Relaxed surfaces of RuOsP4 (P2/m)

Miller indices refer to the conventional cell with roughly a = 5.1 Å, b = 2.9 Å, c = 5.9 Å, beta = 90.1°. A slab's termination, or an adsorbate's site, needn't be the most stable one. Unless it was free, the lattice is the bulk crystal's, which may come from another functional.

A (110) slab (5 Os, 20 P and 5 Ru atoms), relaxed in r2SCAN+rVV10:
30
Lattice="5.8739 0 0 0.0052 5.8959 0 0 0 25.3617" pbc="T T F"
P 0.809 3.714 7.294
P 3.746 5.128 7.341
Os 4.535 3.026 7.711
Ru 1.586 5.833 7.686
P 5.244 0.774 7.916
P 2.32 2.187 7.888
P 2.22 5.142 9.744
P 5.168 3.707 9.768
Ru 5.87 0.014 10.16
Os 2.927 2.933 10.153
P 3.661 0.743 10.566
P 0.73 2.198 10.564
P 3.71 3.693 12.261
P 0.772 5.156 12.265
Ru 4.43 0.001 12.681
Os 1.496 2.949 12.681
P 2.219 0.743 13.097
P 5.155 2.205 13.101
P 2.261 3.701 14.798
P 5.204 5.156 14.796
Os 0.064 2.965 15.208
Ru 2.996 5.885 15.201
P 0.771 0.757 15.618
P 3.698 2.191 15.594
P 3.621 5.124 17.446
P 0.671 3.711 17.474
Ru 1.406 0.066 17.676
Os 4.33 2.872 17.651
P 5.119 0.771 18.021
P 2.182 2.184 18.068

A (101) slab (4 Os, 16 P and 4 Ru atoms), relaxed in r2SCAN+rVV10:
24
Lattice="2.9122 0 0 0 7.7925 0 0 0 29.5879" pbc="T T F"
P 0 6.803 7.732
P 1.456 2.761 8.3
Os 1.456 0.522 9.003
Ru 0 4.516 9.022
P 1.456 6.115 9.921
P 0 1.089 10.77
P 0 3.336 11.041
P 1.456 6.103 12.123
Os 1.456 3.892 12.855
Ru 0 7.79 12.871
P 1.456 1.687 13.677
P 0 4.446 14.649
P 0 6.682 14.939
P 1.456 1.648 15.911
Ru 0 3.338 16.717
Os 1.456 7.236 16.733
P 1.456 5.024 17.465
P 0 -0.001 18.547
P 0 2.246 18.817
P 1.456 5.013 19.667
Os 1.456 2.814 20.585
Ru 0 6.612 20.566
P 1.456 0.574 21.288
P 0 4.325 21.856

A (10-1) slab (4 Os, 16 P and 4 Ru atoms), relaxed in r2SCAN+rVV10:
24
Lattice="2.9122 0 0 0 7.8003 0 0 0 29.5604" pbc="T T F"
P 1.456 6.102 7.765
P 0 2.282 8.247
Os 1.456 0.537 9.016
Ru 0 4.559 8.995
P 0 6.719 9.915
P 1.456 3.939 10.74
P 1.456 1.701 11.038
P 0 6.723 12.119
Ru 0 1.126 12.843
Os 1.456 5.022 12.857
P 0 3.326 13.661
P 1.456 0.567 14.629
P 1.456 6.135 14.932
P 0 3.376 15.9
Os 1.456 1.68 16.703
Ru 0 5.575 16.717
P 0 7.779 17.442
P 1.456 5 18.522
P 1.456 2.762 18.82
P 0 7.782 19.646
Os 1.456 6.164 20.544
Ru 0 2.143 20.566
P 0 4.419 21.313
P 1.456 0.6 21.795

A (010) slab (10 Os, 40 P and 10 Ru atoms), relaxed in r2SCAN+rVV10:
60
Lattice="5.8959 0 0 -0.0103 10.2023 0 0 0 28.9809" pbc="T T F"
P 3.705 0.801 7.226
P 2.181 9.401 7.226
Ru 0 0 7.254
P 0.751 1.671 8.587
P 5.135 8.531 8.587
Os 3.012 2.41 8.727
Os 2.873 7.792 8.727
P 5.086 3.313 8.825
P 0.799 6.89 8.825
P 2.213 4.255 9.965
P 3.672 5.947 9.965
Ru -0.005 5.101 10.057
Ru 0 0 10.157
P 3.702 0.818 10.173
P 2.184 9.384 10.173
P 0.723 1.729 11.592
Os 2.919 2.564 11.594
P 5.111 3.389 11.588
P 0.774 6.814 11.588
Os 2.967 7.639 11.594
P 5.162 8.474 11.592
Ru 0 0 13.049
P 3.691 0.834 13.038
P 2.196 4.28 13.016
Ru -0.005 5.101 13.003
P 3.69 5.922 13.016
P 2.195 9.368 13.038
P 0.748 1.717 14.488
Os 2.945 2.551 14.49
P 5.143 3.384 14.493
P 0.743 6.819 14.493
Os 2.94 7.652 14.49
P 5.138 8.485 14.488
P 2.2 4.267 15.943
Ru -0.005 5.101 15.932
P 3.686 5.936 15.943
Ru 0 0 15.978
P 3.695 0.821 15.965
P 2.191 9.381 15.965
P 0.78 1.712 17.393
Os 2.972 2.537 17.387
P 5.167 3.372 17.389
P 0.718 6.83 17.389
Os 2.914 7.665 17.387
P 5.106 8.49 17.393
P 2.189 4.283 18.808
Ru -0.005 5.101 18.824
P 3.697 5.92 18.808
Ru 0 0 18.924
P 3.677 0.846 19.016
P 2.208 9.356 19.016
P 0.805 1.788 20.156
P 5.081 8.414 20.156
Os 2.879 2.691 20.254
Os 3.007 7.511 20.254
P 5.14 3.43 20.394
P 0.746 6.772 20.394
Ru -0.005 5.101 21.727
P 2.186 4.3 21.755
P 3.7 5.902 21.755
